Relaxed structures from a DFT study of interstitial H in amorphous In-Ga oxide (In:Ga = 2:1)

They can include metastable forms and reference structures, such as a clean host or a free molecule. Learned potentials proposed many of the starting structures, and made any amorphous part.

A periodic cell (Ga24HIn48O108, charge +1), relaxed in r2SCAN:
181
Lattice="13.2038 0 0 0 13.2038 0 0 0 13.2038" pbc="T T T"
In 4.069 5.508 0.031
O 12.123 0.412 0.112
O 0.084 5.631 0.13
O 8.485 7.426 0.089
In 7.284 9.049 0.083
In 2.438 1.432 0.22
In 7.677 5.405 0.319
O 8.883 0.617 0.429
In 5.492 2.461 0.383
O 9.946 5.386 0.53
Ga 4.7 10.82 0.57
O 2.907 10.317 0.703
O 5.779 4.437 0.76
In 12.4 10.138 0.854
Ga 12.313 2.064 0.977
In 10.312 7.391 1.149
O 12.187 8.135 1.058
Ga 1.883 11.805 1.143
In 10.469 12.679 1.142
O 8.328 3.366 1.206
Ga 2.826 8.574 1.31
O 6.217 0.855 1.53
O 3.646 2.573 1.515
O 2.647 0.059 2.039
In 0.077 6.496 1.965
O 6.696 6.522 1.951
O 3.756 5.306 2.111
O 0.558 11.124 2.168
In 10.033 4.205 2.304
O 7.295 9.349 2.254
O 11.012 10.939 2.251
O 11.967 3.254 2.416
O 5.066 11.161 2.353
O 1.438 8.052 2.487
O 11.773 0.659 2.556
In 8.039 1.243 2.561
O 4.088 8.356 2.641
Ga 5.62 5.212 2.71
O 11.389 6.003 2.664
O 8.886 12.537 2.716
Ga 2.843 3.711 2.776
In 9.024 10.464 2.935
In 4.813 13.127 2.86
Ga 7.851 7.489 3.013
O 9.575 8.242 2.956
O 1.458 2.461 3.231
O 1.42 5.184 3.152
O 8.786 5.685 3.466
O 9.465 2.43 3.561
O 6.653 3.954 3.617
In 3.015 6.767 3.622
In 12.445 12.088 3.595
Ga 2.07 0.823 3.729
In 5.508 9.551 3.698
Ga 11.01 1.555 4.006
In 0.054 3.82 4.11
O 6.346 0.696 4.186
In 0.813 9.144 4.239
O 4.838 5.989 4.292
O 3.815 3.348 4.358
In 10.568 6.586 4.518
O 3.585 0.162 4.565
O 6.989 8.064 4.583
O 12.556 10.461 4.807
O 0.832 13.144 4.769
In 5.721 2.571 4.862
Ga 7.998 4.625 4.897
O 9.65 10.423 4.94
O 12.291 7.915 4.965
O 6.672 10.963 4.955
O 11.228 13.158 5.049
O 2.376 10.232 5.088
O 12.143 5.215 5.247
O 12.065 2.459 5.288
O 1.917 7.517 5.255
Ga 11.185 9.358 5.546
Ga 5.66 6.931 5.633
O 4.741 8.566 5.625
Ga 6.833 12.701 5.592
O 9.573 5.089 5.816
O 8.441 0.356 5.935
O 7.519 3.066 5.937
In 7.927 9.473 5.922
O 1.373 4.371 6.029
O 9.756 7.986 6.033
In 2.457 12.126 6.106
In 3.409 4.219 6.224
O 7.091 5.815 6.164
In 0.334 6.444 6.199
Ga 3.13 9.053 6.387
In 9.96 12.143 6.365
In 12.717 0.689 6.464
In 11.076 3.956 6.749
O 4.933 2.846 6.86
O 4.613 5.788 6.955
Ga 8.361 1.866 7.14
O 11.191 10.274 7.173
O 5.942 13.084 7.216
O 8.448 11.045 7.331
O 3 0.614 7.365
In 8.828 6.599 7.443
O 3.345 10.663 7.415
O 10.141 2.269 7.541
O 0.746 12.345 7.462
Ga 4.683 1.156 7.693
Ga 0.97 3.686 7.817
In 6.245 4.486 7.766
O 7.68 8.46 7.788
O 0.429 1.944 7.871
O 2.667 7.998 7.856
O 11.302 12.958 7.892
O 12.684 4.686 7.969
O 13.105 7.38 7.972
O 10.143 5.127 8.346
O 2.635 4.218 8.452
In 9.686 9.598 8.504
O 7.515 3.06 8.573
In 12.538 11.248 8.573
O 8.309 0.562 8.678
In 3.766 6.393 8.776
In 7.199 11.936 8.817
O 7.477 5.801 8.944
In 1.581 0.483 8.964
Ga 1.226 8.087 9.088
O 5.731 10.431 9.094
Ga 3.912 10.679 9.12
In 11.78 6.172 9.237
O 10.074 7.685 9.197
In 10.342 1.055 9.302
Ga 6.793 8.884 9.412
O 4.897 1.671 9.495
O 0.645 9.793 9.559
O 5.052 4.844 9.672
O 5.295 7.67 9.652
In 8.883 4.44 9.866
O 8.241 10.326 9.92
O 11.123 10.4 9.904
O 3.105 12.322 9.874
In 7.116 1.702 10.085
In 3.606 3.341 10.286
O 2.438 7.081 10.272
O 1.869 2.036 10.39
O 0.125 12.458 10.358
O 9.262 2.513 10.606
Ga 6.402 6.161 10.565
O 13.016 7.227 10.62
O 3.289 9.877 10.664
O 6.552 12.88 10.66
O 12.077 1.7 10.78
O 7.581 7.842 10.828
O 13.064 4.434 10.919
O 10.231 12.927 10.912
O 10.326 5.797 10.985
Ga 9.399 7.475 11.019
In 4.495 0.092 11.065
In 12.278 9.094 11.095
In 1.641 11.111 11.177
Ga 0.421 2.728 11.272
In 9.625 10.884 11.431
H 11.484 2.115 11.462
O 7.558 4.901 11.492
In 4.119 8.184 11.481
Ga 11.97 12.907 11.618
In 1.262 5.99 11.662
O 2.834 4.555 11.869
O 10.36 8.748 11.965
O 4.051 1.869 12.095
O 5.389 6.608 12.106
O 6.952 1.841 12.175
In 11.559 4.897 12.44
O 0.479 9.896 12.415
In 9.016 2.457 12.675
O 11.264 11.339 12.704
O 1.955 12.649 12.711
In 7.13 12.865 12.841
O 5.322 9.371 12.877
O 8.117 10.982 12.947
O 5.038 12.388 12.915
O 11.084 2.917 12.954
O 0.68 2.475 13.136
O 2.837 7.362 13.116

A periodic cell (Ga24HIn48O108, charge +1), relaxed in HSE06:
181
Lattice="13.2038 0 0 0 13.2038 0 0 0 13.2038" pbc="T T T"
In 4.071 5.525 0.031
O 12.053 0.432 0.084
O 0.092 5.678 0.106
O 8.478 7.465 0.142
In 7.297 9.086 0.127
In 2.437 1.44 0.229
In 7.68 5.438 0.305
In 5.483 2.472 0.4
O 8.856 0.639 0.463
O 10.007 5.448 0.517
Ga 4.711 10.836 0.583
O 2.921 10.332 0.728
O 5.765 4.449 0.751
In 12.398 10.15 0.834
Ga 12.282 2.068 0.947
O 8.343 3.495 1.13
O 12.183 8.161 1.088
Ga 1.888 11.819 1.136
In 10.447 12.674 1.135
In 10.323 7.408 1.162
Ga 2.838 8.589 1.329
O 3.62 2.596 1.513
O 6.191 0.893 1.584
O 2.646 0.069 2.042
In 0.082 6.506 1.95
O 6.708 6.518 1.96
O 3.753 5.313 2.112
O 0.532 11.166 2.121
O 11.002 10.937 2.224
In 10.027 4.221 2.266
O 7.31 9.362 2.28
O 11.933 3.223 2.416
O 5.075 11.17 2.369
O 11.764 0.627 2.54
O 1.442 8.052 2.494
In 8.009 1.138 2.625
Ga 5.62 5.218 2.704
O 11.421 5.994 2.687
O 4.083 8.38 2.671
O 8.864 12.473 2.695
Ga 2.837 3.715 2.797
In 9.06 10.427 2.949
In 4.796 13.122 2.886
Ga 7.861 7.478 3.022
O 9.58 8.23 2.962
O 1.406 5.169 3.141
O 1.462 2.463 3.281
O 9.446 2.378 3.477
O 8.806 5.674 3.468
O 6.645 3.969 3.628
In 3.022 6.763 3.613
In 12.434 12.072 3.583
Ga 2.046 0.807 3.736
In 5.529 9.551 3.704
Ga 11.006 1.549 3.968
In 0.03 3.816 4.095
O 6.316 0.687 4.226
O 4.843 6.012 4.276
In 0.814 9.102 4.274
O 3.824 3.368 4.378
In 10.584 6.559 4.53
O 3.551 0.129 4.566
O 6.998 8.065 4.588
O 12.529 10.413 4.736
O 0.812 13.123 4.768
In 5.727 2.589 4.867
Ga 7.996 4.628 4.899
O 12.295 7.891 5.005
O 9.642 10.411 4.954
O 6.652 10.954 4.996
O 11.219 13.148 5.035
O 1.918 7.481 5.233
O 2.333 10.215 5.151
O 12.037 2.449 5.266
O 12.149 5.19 5.271
Ga 11.179 9.338 5.549
Ga 5.659 6.926 5.627
O 4.756 8.568 5.636
Ga 6.816 12.689 5.629
O 9.576 5.079 5.812
O 8.428 0.342 5.948
O 7.53 3.053 5.92
In 7.924 9.475 5.931
O 1.374 4.381 6.049
O 9.754 7.969 6.021
In 2.452 12.121 6.126
O 7.086 5.808 6.168
In 0.356 6.42 6.173
In 3.4 4.2 6.255
In 12.707 0.679 6.446
Ga 3.168 9.08 6.416
In 9.957 12.143 6.356
In 11.059 3.944 6.757
O 4.941 2.84 6.862
O 4.606 5.778 6.957
Ga 8.349 1.864 7.144
O 11.204 10.27 7.165
O 5.945 13.084 7.249
O 8.462 11.047 7.338
O 3.019 0.59 7.384
In 8.825 6.599 7.435
O 3.386 10.684 7.431
O 0.745 12.343 7.468
O 10.121 2.272 7.557
Ga 4.689 1.161 7.715
O 0.458 1.915 7.825
Ga 0.958 3.668 7.814
In 6.234 4.494 7.78
O 7.694 8.466 7.785
O 2.685 8.006 7.852
O 11.296 12.958 7.876
O 12.638 4.597 8.019
O 13.155 7.292 7.969
O 10.122 5.137 8.338
O 2.626 4.184 8.447
In 9.701 9.607 8.494
O 7.492 3.058 8.571
In 12.539 11.253 8.569
O 8.297 0.57 8.688
In 3.795 6.426 8.777
In 7.214 11.938 8.831
O 7.475 5.797 8.933
In 1.588 0.484 8.955
Ga 1.236 8.073 9.076
O 5.752 10.441 9.121
Ga 3.935 10.698 9.142
In 11.784 6.152 9.214
O 10.101 7.694 9.16
In 10.325 1.048 9.295
Ga 6.816 8.891 9.412
O 4.891 1.69 9.513
O 0.643 9.777 9.537
O 5.04 4.862 9.662
O 5.308 7.691 9.661
In 8.878 4.442 9.86
O 8.264 10.326 9.911
O 11.137 10.397 9.892
O 3.119 12.331 9.899
In 7.112 1.712 10.093
In 3.592 3.356 10.275
O 2.445 7.079 10.262
O 1.86 2.039 10.377
O 0.124 12.453 10.359
O 9.233 2.516 10.613
Ga 6.413 6.179 10.563
O 13.013 7.213 10.599
O 3.29 9.882 10.669
O 6.546 12.899 10.657
O 12.06 1.704 10.768
O 7.613 7.829 10.803
O 13.081 4.423 10.94
O 10.226 12.911 10.885
O 10.339 5.794 10.955
Ga 9.428 7.476 10.966
In 4.498 0.112 11.083
In 12.292 9.081 11.064
In 1.64 11.117 11.17
Ga 0.411 2.709 11.269
H 11.471 2.123 11.442
In 9.639 10.864 11.421
O 7.57 4.935 11.484
In 4.133 8.203 11.497
In 1.266 5.976 11.632
Ga 11.953 12.9 11.604
O 2.851 4.573 11.862
O 10.376 8.739 11.928
O 4.045 1.87 12.116
O 5.382 6.617 12.094
O 6.939 1.839 12.187
In 11.572 4.92 12.425
O 0.458 9.914 12.386
In 9.004 2.467 12.683
O 11.25 11.345 12.701
O 1.968 12.657 12.709
In 7.141 12.876 12.818
O 11.072 2.949 12.936
O 5.344 9.391 12.894
O 8.122 10.997 12.918
O 5.07 12.394 12.92
O 0.667 2.443 13.13
O 2.874 7.391 13.128

A periodic cell (Ga24HIn48O108, charge -1), relaxed in r2SCAN:
181
Lattice="13.2038 0 0 0 13.2038 0 0 0 13.2038" pbc="T T T"
O 12.109 0.407 0.032
O 8.406 7.454 0.046
In 2.343 1.557 0.099
O 10.971 3.047 0.147
In 4.01 5.508 0.052
O 0.029 5.703 0.131
In 7.233 9.078 0.12
In 7.607 5.422 0.27
O 8.989 0.585 0.409
O 9.883 5.452 0.447
In 5.74 2.404 0.571
Ga 4.69 10.859 0.608
O 2.885 10.396 0.678
O 5.688 4.439 0.756
In 12.485 10.15 0.844
Ga 12.292 2.012 1.014
In 10.255 7.428 1.048
O 12.123 8.174 1.048
H 2.662 3.151 1.088
O 8.217 3.439 1.097
Ga 1.893 11.917 1.127
In 10.533 12.607 1.07
Ga 2.806 8.65 1.295
O 6.489 0.612 1.474
O 6.637 6.563 1.897
O 2.566 0.235 1.973
In 13.202 6.603 1.977
In 10.032 4.179 2.167
O 3.678 5.194 2.159
O 0.6 11.19 2.174
O 7.246 9.393 2.263
O 11.093 10.907 2.255
O 4.589 2.175 2.4
O 1.375 8.215 2.411
O 4.971 11.236 2.398
O 11.832 0.653 2.478
O 11.996 3.175 2.618
O 11.306 5.969 2.599
O 4.038 8.397 2.648
In 8.116 1.064 2.698
Ga 3.167 3.392 2.71
Ga 5.589 5.257 2.703
O 9.007 12.435 2.704
In 4.825 0.065 2.809
O 9.538 8.257 2.876
In 9.081 10.396 2.902
Ga 7.815 7.476 2.997
O 1.587 2.548 3.352
O 1.174 5.582 3.384
O 8.731 5.739 3.426
O 9.497 2.419 3.458
O 6.631 4.026 3.618
In 2.962 6.76 3.592
In 12.421 12.116 3.598
Ga 2.057 0.828 3.742
In 5.471 9.601 3.713
Ga 11.167 1.722 3.891
O 6.378 0.69 4.204
In 0.151 3.915 4.175
O 4.846 6.135 4.22
In 0.876 9.289 4.165
O 3.812 3.533 4.49
In 10.546 6.558 4.469
O 3.568 0.161 4.565
O 6.993 8.103 4.57
In 5.651 2.586 4.765
O 12.301 7.962 4.824
O 0.81 13.167 4.759
Ga 7.96 4.64 4.855
O 9.682 10.427 4.924
O 12.593 10.519 4.851
O 11.226 0.051 4.989
O 6.657 10.982 4.984
O 2.447 10.323 5.064
O 1.974 7.695 5.24
O 12.137 2.512 5.323
O 12.112 5.271 5.314
Ga 11.213 9.359 5.513
Ga 5.651 6.974 5.621
Ga 6.809 12.713 5.623
O 9.545 5.046 5.74
O 4.775 8.628 5.673
O 8.431 0.361 5.92
O 7.46 3.067 5.914
In 7.936 9.505 5.899
In 0.369 6.567 6.03
O 9.774 7.969 5.982
O 1.33 4.483 6.108
O 7.078 5.844 6.136
In 2.492 12.169 6.128
In 9.984 12.185 6.315
In 3.361 4.205 6.359
Ga 3.122 9.078 6.374
In 12.723 0.708 6.455
In 11.046 3.96 6.725
O 4.93 2.838 6.888
O 4.602 5.81 6.942
Ga 8.339 1.876 7.122
O 11.223 10.238 7.157
O 8.489 11.069 7.315
O 5.954 13.099 7.26
O 3.039 0.598 7.435
In 8.796 6.614 7.392
O 3.322 10.668 7.444
O 10.116 2.274 7.508
O 0.763 12.359 7.457
In 6.239 4.478 7.717
Ga 4.704 1.18 7.754
O 0.548 1.93 7.81
Ga 0.909 3.714 7.846
O 2.653 8 7.846
O 7.684 8.482 7.754
O 13.134 7.247 7.92
O 11.307 12.955 7.853
O 12.535 4.477 8.147
O 10.066 5.155 8.283
O 2.587 4.218 8.495
In 9.701 9.608 8.477
In 12.558 11.241 8.549
O 7.496 3.061 8.568
O 8.333 0.584 8.677
In 3.768 6.432 8.769
In 7.241 11.953 8.83
O 7.434 5.811 8.896
In 1.574 0.487 9.011
Ga 1.196 8.04 9.065
O 5.753 10.449 9.075
Ga 3.937 10.718 9.133
In 11.746 6.136 9.199
O 10.073 7.686 9.157
In 10.396 1.121 9.304
Ga 6.798 8.896 9.386
O 0.633 9.747 9.529
O 4.887 1.711 9.571
O 5.019 4.863 9.646
O 5.279 7.702 9.646
In 8.847 4.455 9.836
O 8.258 10.317 9.907
O 11.137 10.376 9.88
O 3.155 12.346 9.918
In 7.151 1.705 10.101
In 3.583 3.371 10.312
O 2.419 7.069 10.277
O 0.171 12.383 10.328
O 12.124 1.544 10.54
O 1.875 2.02 10.508
Ga 6.367 6.171 10.532
O 9.264 2.552 10.611
O 12.998 7.211 10.564
O 3.299 9.877 10.654
O 6.558 12.889 10.655
O 7.575 7.821 10.765
O 12.997 4.413 10.943
O 10.309 5.774 10.94
O 10.204 12.888 10.866
Ga 9.388 7.461 10.963
In 4.508 0.152 11.142
In 12.29 9.088 11.086
Ga 0.223 2.641 11.179
In 1.663 11.102 11.186
O 7.508 4.92 11.444
In 9.663 10.871 11.414
In 4.093 8.183 11.494
Ga 11.972 13.057 11.49
In 1.207 5.962 11.645
O 2.801 4.577 11.864
O 10.37 8.686 11.943
O 5.346 6.594 12.091
O 7.005 1.809 12.183
O 4.151 1.91 12.302
In 11.53 4.874 12.443
O 0.535 9.826 12.4
In 9.067 2.418 12.676
O 11.304 11.275 12.681
O 1.965 12.708 12.671
In 7.203 12.839 12.838
O 5.272 9.38 12.919
O 8.155 10.949 12.934
O 5.079 12.374 12.91
O 0.517 2.489 13.06
O 2.837 7.382 13.146

A periodic cell (Ga24HIn48O108, charge -1), relaxed in HSE06:
181
Lattice="13.2038 0 0 0 13.2038 0 0 0 13.2038" pbc="T T T"
O 12.059 0.421 0.007
In 4.024 5.51 0.049
In 2.341 1.542 0.139
O 10.975 3.074 0.116
O 0.032 5.748 0.099
O 8.388 7.493 0.105
In 7.244 9.123 0.162
In 7.616 5.451 0.27
O 8.983 0.597 0.383
O 9.927 5.504 0.435
In 5.702 2.401 0.564
Ga 4.69 10.875 0.619
O 5.696 4.433 0.749
O 2.893 10.395 0.712
In 12.458 10.158 0.824
Ga 12.271 2.014 0.987
H 2.623 3.155 1.101
O 8.265 3.52 1.071
In 10.257 7.454 1.05
O 12.117 8.195 1.096
Ga 1.879 11.909 1.118
In 10.511 12.614 1.058
Ga 2.818 8.651 1.325
O 6.492 0.642 1.489
O 6.647 6.549 1.92
O 2.536 0.225 1.974
In -0.001 6.597 1.962
In 10.049 4.198 2.141
O 0.559 11.207 2.127
O 3.692 5.177 2.157
O 11.066 10.921 2.233
O 7.252 9.418 2.291
O 4.558 2.154 2.38
O 1.384 8.197 2.434
O 4.98 11.252 2.408
O 11.822 0.641 2.462
O 11.988 3.163 2.597
O 11.321 5.962 2.617
In 8.102 1.036 2.733
Ga 3.166 3.383 2.733
Ga 5.592 5.248 2.708
O 4.037 8.404 2.684
O 8.971 12.418 2.669
In 4.821 0.072 2.829
O 9.534 8.261 2.873
In 9.094 10.392 2.918
Ga 7.827 7.469 3.011
O 1.177 5.549 3.341
O 9.494 2.395 3.415
O 1.597 2.539 3.392
O 8.746 5.741 3.445
O 6.633 4.027 3.633
In 2.955 6.742 3.588
In 12.411 12.101 3.578
Ga 2.038 0.805 3.745
In 5.486 9.604 3.712
Ga 11.159 1.708 3.868
O 6.358 0.695 4.231
In 0.139 3.904 4.156
O 4.834 6.125 4.223
In 0.855 9.227 4.205
O 3.836 3.513 4.507
In 10.56 6.538 4.48
O 3.537 0.111 4.558
O 6.993 8.106 4.576
In 5.676 2.6 4.799
O 12.552 10.472 4.778
O 0.787 13.146 4.752
Ga 7.965 4.649 4.866
O 12.299 7.933 4.877
O 9.658 10.421 4.939
O 11.217 0.031 4.974
O 6.637 10.981 5.016
O 2.377 10.292 5.127
O 1.969 7.643 5.24
O 12.117 2.498 5.301
O 12.122 5.244 5.315
Ga 11.195 9.344 5.518
Ga 5.645 6.969 5.612
Ga 6.797 12.712 5.649
O 9.553 5.046 5.749
O 4.775 8.624 5.67
O 8.421 0.356 5.935
O 7.478 3.065 5.917
In 7.922 9.512 5.91
In 0.374 6.53 6.041
O 9.769 7.957 5.972
O 1.344 4.471 6.095
O 7.072 5.841 6.144
In 2.489 12.152 6.145
In 9.977 12.187 6.312
In 12.718 0.693 6.432
In 3.369 4.21 6.362
Ga 3.137 9.081 6.392
In 11.042 3.951 6.726
O 4.938 2.844 6.902
O 4.6 5.81 6.952
Ga 8.335 1.877 7.137
O 11.227 10.241 7.151
O 8.492 11.076 7.324
O 5.958 13.114 7.283
O 3.051 0.579 7.444
In 8.8 6.616 7.39
O 10.105 2.284 7.525
O 3.363 10.675 7.452
O 0.762 12.352 7.457
In 6.231 4.491 7.741
Ga 4.703 1.189 7.773
O 0.553 1.909 7.769
Ga 0.907 3.691 7.818
O 7.698 8.491 7.756
O 11.306 12.958 7.831
O 13.163 7.209 7.922
O 2.666 8.006 7.852
O 12.536 4.458 8.134
O 10.067 5.16 8.282
O 2.581 4.192 8.47
In 9.711 9.619 8.47
In 12.555 11.246 8.547
O 7.48 3.064 8.578
O 8.329 0.596 8.689
In 3.801 6.471 8.777
In 7.253 11.963 8.847
O 7.442 5.81 8.893
In 1.576 0.487 8.994
O 10.096 7.696 9.123
Ga 1.204 8.032 9.062
O 5.772 10.464 9.104
Ga 3.954 10.728 9.149
In 11.757 6.126 9.178
In 10.392 1.121 9.298
Ga 6.821 8.908 9.392
O 0.629 9.737 9.513
O 4.875 1.73 9.586
O 5.012 4.884 9.639
O 5.298 7.724 9.664
In 8.85 4.459 9.833
O 8.278 10.323 9.9
O 11.147 10.368 9.872
O 3.166 12.349 9.932
In 7.151 1.718 10.114
In 3.561 3.389 10.279
O 2.426 7.067 10.273
O 0.175 12.383 10.319
O 12.123 1.543 10.519
O 1.865 2.034 10.462
Ga 6.386 6.192 10.538
O 13.002 7.2 10.546
O 9.247 2.56 10.618
O 7.609 7.816 10.748
O 3.298 9.878 10.661
O 6.556 12.917 10.658
O 10.219 12.869 10.824
O 10.326 5.775 10.912
Ga 9.419 7.464 10.915
O 13.009 4.402 10.952
In 12.3 9.075 11.059
In 4.509 0.162 11.15
Ga 0.226 2.628 11.171
In 1.659 11.106 11.177
O 7.531 4.957 11.446
In 9.671 10.868 11.406
In 4.106 8.2 11.518
Ga 11.966 13.063 11.47
In 1.214 5.942 11.616
O 2.823 4.59 11.853
O 10.387 8.671 11.922
O 5.343 6.6 12.083
O 6.993 1.832 12.193
O 4.125 1.883 12.326
In 11.54 4.899 12.427
O 0.505 9.85 12.377
In 9.059 2.438 12.683
O 11.275 11.282 12.685
O 1.965 12.699 12.669
In 7.201 12.861 12.846
O 5.288 9.397 12.941
O 8.146 10.969 12.903
O 5.096 12.374 12.907
O 0.52 2.451 13.046
O 2.88 7.397 13.169

A periodic cell (Ga24HIn48O108, charge +1), relaxed in r2SCAN:
181
Lattice="13.2038 0 0 0 13.2038 0 0 0 13.2038" pbc="T T T"
In 2.368 1.473 0.085
O 10.96 3.052 0.122
In 4.052 5.53 0.065
In 7.29 9.135 0.136
O 0.085 5.593 0.153
O 8.416 7.491 0.242
In 7.601 5.489 0.35
In 5.433 2.484 0.372
O 8.826 0.716 0.451
O 9.923 5.484 0.511
Ga 4.708 10.854 0.565
O 2.915 10.355 0.704
O 5.732 4.447 0.806
In 12.434 10.161 0.837
Ga 12.312 2.133 1.139
O 12.191 8.167 1.093
In 10.352 12.647 1.08
O 8.24 3.507 1.214
In 10.31 7.44 1.15
Ga 1.919 11.854 1.175
O 3.498 2.716 1.326
Ga 2.838 8.61 1.32
O 6.166 0.921 1.563
O 2.697 0.117 2.028
In 0.076 6.517 1.961
O 6.616 6.535 2.046
In 10.023 4.222 2.239
O 3.749 5.361 2.155
O 11.011 10.965 2.212
O 0.568 11.165 2.158
O 7.292 9.365 2.305
O 11.819 0.655 2.371
O 5.078 11.164 2.352
O 1.441 8.079 2.491
In 8.015 1.211 2.595
O 11.941 3.205 2.671
Ga 2.801 3.729 2.71
O 11.398 5.991 2.655
O 4.09 8.382 2.666
O 8.828 12.49 2.652
Ga 5.582 5.181 2.756
In 4.815 13.117 2.877
Ga 7.858 7.474 3.03
O 9.584 8.252 2.987
In 9.046 10.442 2.953
O 1.442 2.47 3.237
O 1.421 5.197 3.152
O 9.478 2.404 3.472
O 8.792 5.696 3.473
In 3 6.813 3.62
In 12.445 12.108 3.565
Ga 2.094 0.845 3.735
O 6.646 3.972 3.665
In 5.526 9.557 3.715
Ga 11.116 1.67 3.894
O 6.37 0.654 4.191
O 3.856 3.249 4.219
In 0.134 3.855 4.222
In 0.811 9.165 4.25
O 4.723 5.886 4.442
In 10.588 6.571 4.515
O 3.592 0.153 4.582
O 6.987 8.04 4.61
O 0.837 13.151 4.737
O 12.534 10.473 4.772
O 11.237 0.02 4.934
In 5.764 2.528 4.87
Ga 8.018 4.622 4.91
O 9.665 10.437 4.949
O 12.306 7.92 4.974
O 6.675 10.945 4.989
O 2.38 10.235 5.105
O 12.104 2.474 5.329
O 12.184 5.246 5.289
O 1.919 7.544 5.268
Ga 11.188 9.35 5.537
O 4.735 8.553 5.615
Ga 6.853 12.681 5.618
Ga 5.675 6.934 5.673
O 9.602 5.082 5.816
O 8.463 0.338 5.92
O 7.565 3.026 5.91
In 7.943 9.464 5.938
O 1.512 4.441 6.043
In 3.563 4.397 5.951
O 9.759 7.984 6.029
In 2.48 12.123 6.122
O 7.101 5.79 6.178
In 0.356 6.478 6.244
In 10.003 12.167 6.321
In 12.738 0.7 6.443
Ga 3.135 9.038 6.4
O 4.909 2.901 6.814
In 11.112 3.951 6.761
O 4.659 5.823 7.036
Ga 8.39 1.852 7.132
O 11.223 10.25 7.165
O 5.964 13.122 7.216
O 8.494 11.05 7.331
O 3.032 0.572 7.402
In 8.847 6.585 7.446
O 3.348 10.636 7.434
O 0.765 12.346 7.442
O 10.159 2.273 7.536
Ga 4.689 1.198 7.672
O 0.551 1.964 7.795
Ga 1.081 3.71 7.806
In 6.233 4.489 7.817
O 7.684 8.446 7.794
O 11.329 12.95 7.835
O 12.752 4.674 7.948
O 2.696 7.949 7.856
O 13.12 7.376 8.025
O 10.171 5.108 8.35
In 9.712 9.6 8.494
In 12.578 11.207 8.531
O 7.538 3.072 8.562
O 2.621 4.298 8.619
O 8.333 0.582 8.667
In 3.74 6.322 8.843
In 7.254 11.935 8.827
In 1.571 0.486 8.981
O 7.5 5.802 8.965
Ga 1.283 8.077 9.086
O 5.762 10.436 9.1
Ga 3.941 10.678 9.132
O 10.103 7.678 9.17
In 10.389 1.1 9.303
In 11.812 6.111 9.251
Ga 6.806 8.867 9.428
O 4.917 1.692 9.474
O 0.669 9.747 9.563
O 5.082 4.823 9.737
O 5.304 7.652 9.689
In 8.892 4.439 9.876
O 8.26 10.291 9.925
O 11.167 10.363 9.903
O 3.12 12.306 9.897
In 7.14 1.714 10.075
In 3.573 3.323 10.325
O 2.418 7.078 10.315
O 0.183 12.343 10.303
O 12.103 1.476 10.55
O 1.818 1.996 10.481
Ga 6.413 6.146 10.596
O 9.243 2.521 10.659
O 12.964 7.139 10.693
O 3.317 9.859 10.669
O 6.593 12.886 10.655
O 7.609 7.819 10.847
O 10.161 12.822 10.799
O 12.965 4.36 10.941
In 4.538 0.098 11.018
O 10.31 5.786 10.976
Ga 9.427 7.473 10.961
In 12.309 9.043 11.079
Ga 0.197 2.591 11.185
In 1.669 11.071 11.197
In 9.656 10.841 11.428
Ga 11.938 12.881 11.383
O 7.572 4.89 11.534
In 4.143 8.174 11.506
In 1.23 5.9 11.645
O 2.837 4.559 11.907
O 10.361 8.729 11.978
O 4.048 1.852 12.05
O 6.895 1.863 12.167
O 5.425 6.606 12.161
O 0.497 9.84 12.411
In 11.528 4.899 12.463
H 11.248 1.425 12.568
In 8.905 2.594 12.705
O 11.341 11.419 12.695
O 1.834 12.665 12.733
In 7.135 12.91 12.825
O 5.341 9.413 12.872
O 5.05 12.415 12.901
O 11.698 0.68 13.013
O 8.184 11.043 12.98
O 0.524 2.389 13.125
O 2.871 7.394 13.145
